Relaxed structures: Pnma Ca2Si(011) on Fm-3m BaF2(110)

1 cell of Ca2Si(011) on 3 of BaF2(110), with [100] along [1-1-2]; the film is strained by +4.5% and −0.7% in the plane and −1.2% along its normal. The learned potential PET-MAD placed the film on the substrate, for up to three pairs of terminations. DFT then relaxed up to 6 Å on each side of the interface, with the rest of the substrate held and the rest of the film rigid, and the same atoms of each slab alone.

The interface (27 Ba, 48 Ca, 54 F and 24 Si atoms), relaxed in r2SCAN+rVV10:
153
Lattice="4.3524 6.1552 0 -8.7048 6.1552 0 0 0 57.6" pbc="T T F"
F -6.527 4.73 7.221
F -2.175 4.73 7.221
F 2.177 4.73 7.221
F -6.528 7.579 7.231
F -2.176 7.579 7.231
F 2.176 7.579 7.231
Ba -0.001 0 7.308
Ba -4.354 6.155 7.308
Ba -0.001 6.155 7.308
Ba -2.179 3.079 9.286
Ba 2.174 3.079 9.286
Ba -2.179 9.234 9.286
F 0 1.529 9.366
F -4.354 4.629 9.364
F -0.001 4.629 9.364
F -4.352 7.684 9.366
F 0 7.684 9.366
F -4.354 10.784 9.364
F -2.177 1.545 11.528
F -2.175 4.61 11.528
F 2.177 4.61 11.528
F -6.53 7.7 11.528
F -2.177 7.7 11.528
F -2.176 10.765 11.528
Ba -0.002 0 11.56
Ba -4.354 6.156 11.56
Ba -0.002 6.156 11.56
F 0 1.539 13.726
Ba -2.176 3.078 13.726
Ba 2.176 3.078 13.726
F -4.352 4.616 13.726
F 0 4.616 13.726
F -4.352 7.694 13.726
F 0 7.694 13.726
Ba -2.176 9.233 13.726
F -4.352 10.772 13.726
Ba 0 0 15.902
F -2.176 1.539 15.902
F -6.529 4.616 15.902
F -2.176 4.616 15.902
F 2.176 4.616 15.902
Ba -4.352 6.155 15.902
Ba 0 6.155 15.902
F -6.529 7.694 15.902
F -2.176 7.694 15.902
F 0 1.539 18.078
Ba -2.176 3.078 18.078
Ba 2.176 3.078 18.078
F -4.352 4.616 18.078
F 0 4.616 18.078
F -4.352 7.694 18.078
F 0 7.694 18.078
Ba -2.176 9.233 18.078
F -4.352 10.772 18.078
Ba -4.351 6.167 20.244
F 2.17 7.658 20.245
F -6.542 4.636 20.259
F -2.168 4.58 20.278
F 2.18 4.644 20.261
Ba -0.028 6.147 20.28
Ba -8.684 6.17 20.3
F -6.539 7.747 20.296
F -2.167 7.701 20.26
F -4.335 4.54 22.334
F -4.347 7.797 22.324
Ba -2.187 2.957 22.424
F 0.045 1.562 22.516
Ba 2.189 3.193 22.454
F -0.024 4.627 22.506
F -0.057 7.623 22.51
Ba -2.195 9.278 22.476
F -4.37 10.887 22.561
F -2.299 4.437 24.52
Ba -4.274 6.141 24.45
F -6.284 7.801 24.503
Ba -0.251 6.087 24.728
F -2.169 7.883 24.73
F -2.165 10.75 24.678
F 1.982 7.586 24.775
Ba -8.529 6.377 24.851
F 2.395 4.741 25.126
Ca -2.612 3.079 26.361
Ca -5.832 8.921 26.4
Ca -1.962 9.527 26.705
Ca 1.909 5.622 27.331
Si 0.136 2.99 27.446
Si -4.362 5.793 27.549
Si 0.054 7.688 28.348
Si -4.379 10.558 28.403
Ca -1.595 5.231 28.627
Ca -6.974 6.744 28.629
Ca -3.69 7.924 29.68
Ca -1.576 1.765 29.792
Ca -4.775 4.148 30.124
Ca 1.617 3.888 30.27
Ca -0.265 6.913 31.312
Ca -3.817 11.117 31.331
Si -1.863 4.278 31.512
Si -6.221 7.352 31.51
Si 2.311 5.931 32.618
Si -2.049 9.01 32.617
Ca -0.097 2.137 32.816
Ca -3.618 6.382 32.818
Ca -3.506 2.948 33.874
Ca -5.516 9.326 33.878
Ca -0.328 5.32 34.443
Ca -6.697 5.551 34.441
Ca 2.952 6.359 35.503
Ca -2.224 8.274 35.503
Si 0.55 2.564 35.7
Si -3.797 5.645 35.702
Si 0.378 7.299 36.808
Si -3.983 10.377 36.807
Ca -2.03 3.504 37.006
Ca -5.552 7.749 37.009
Ca -5.44 4.315 38.065
Ca 1.255 4.539 38.068
Ca 0.074 0.764 38.632
Ca -2.262 6.687 38.634
Ca 1.018 7.727 39.693
Ca -4.158 9.642 39.694
Si -1.384 3.932 39.891
Si -5.731 7.013 39.893
Si 2.788 5.59 40.998
Si -1.556 8.666 40.999
Ca 1.219 2.962 41.199
Ca -3.964 4.872 41.197
Ca -7.374 5.683 42.255
Ca -0.679 5.906 42.259
Ca -1.86 2.131 42.822
Ca -4.196 8.055 42.824
Ca 2.613 4.854 43.884
Ca -0.916 9.095 43.884
Si 1.04 2.225 44.083
Si -3.318 5.299 44.082
Si 0.854 6.957 45.189
Si -3.49 10.034 45.189
Ca -0.715 4.329 45.39
Ca -5.898 6.239 45.387
Ca -0.673 0.892 46.492
Ca -2.637 7.341 46.489
Ca -3.792 3.28 46.95
Ca -5.929 9.488 46.945
Ca 0.538 5.881 48.155
Ca -2.59 10.692 48.152
Si -1.137 3.469 48.268
Si -5.225 6.917 48.266
Si 3.367 5.386 49.309
Si -1.18 8.194 49.304
Ca 0.871 1.609 49.561
Ca -2.804 5.652 49.566
Ca 1.722 7.964 50.276
Ca -4.155 8.878 50.268

The strained slab of Pnma Ca2Si(011) alone (48 Ca and 24 Si atoms), relaxed in r2SCAN+rVV10:
72
Lattice="4.3524 6.1552 0 -8.7048 6.1552 0 0 0 38.4" pbc="T T F"
Ca -2.759 3.376 7.302
Ca -5.61 8.579 7.303
Ca 1.77 5.693 7.971
Ca -1.932 9.692 7.972
Si 0.159 3.115 8.268
Si -4.39 5.913 8.269
Si 0.101 7.857 9.263
Si -4.529 10.544 9.262
Ca -1.558 5.429 9.404
Ca -7.143 6.763 9.406
Ca -1.582 1.866 10.595
Ca -3.794 7.973 10.597
Ca 1.601 3.981 11.056
Ca -4.723 4.265 11.055
Ca -0.277 6.995 12.175
Ca -3.842 11.187 12.174
Si -1.886 4.361 12.358
Si -6.244 7.436 12.357
Si 2.288 6.015 13.464
Si -2.072 9.093 13.464
Ca -0.12 2.22 13.662
Ca -3.641 6.465 13.665
Ca -3.529 3.031 14.721
Ca -5.539 9.41 14.724
Ca -0.351 5.403 15.29
Ca -6.72 5.635 15.288
Ca 2.929 6.443 16.349
Ca -2.247 8.358 16.35
Si 0.527 2.648 16.547
Si -3.82 5.729 16.549
Si 0.354 7.383 17.655
Si -4.006 10.461 17.654
Ca -2.054 3.588 17.853
Ca -5.575 7.833 17.855
Ca -5.463 4.399 18.911
Ca 1.232 4.622 18.915
Ca 0.051 0.847 19.478
Ca -2.285 6.771 19.48
Ca 0.995 7.811 20.54
Ca -4.181 9.726 20.54
Si -1.407 4.015 20.738
Si -5.754 7.096 20.739
Si 2.765 5.673 21.845
Si -1.58 8.75 21.845
Ca 1.196 3.045 22.046
Ca -3.988 4.955 22.043
Ca -7.397 5.766 23.102
Ca -0.702 5.99 23.105
Ca -1.883 2.215 23.669
Ca -4.219 8.138 23.671
Ca 2.59 4.938 24.731
Ca -0.939 9.178 24.73
Si 1.017 2.309 24.93
Si -3.341 5.383 24.928
Si 0.831 7.041 26.035
Si -3.514 10.117 26.036
Ca -0.738 4.413 26.237
Ca -5.922 6.323 26.234
Ca -0.696 0.976 27.338
Ca -2.661 7.424 27.336
Ca -3.815 3.364 27.796
Ca -5.953 9.572 27.792
Ca 0.514 5.965 29.002
Ca -2.613 10.776 28.999
Si -1.161 3.552 29.115
Si -5.248 7 29.112
Si 3.344 5.469 30.155
Si -1.203 8.278 30.151
Ca 0.847 1.693 30.407
Ca -2.827 5.735 30.412
Ca -2.653 1.893 31.123
Ca -4.178 8.961 31.115
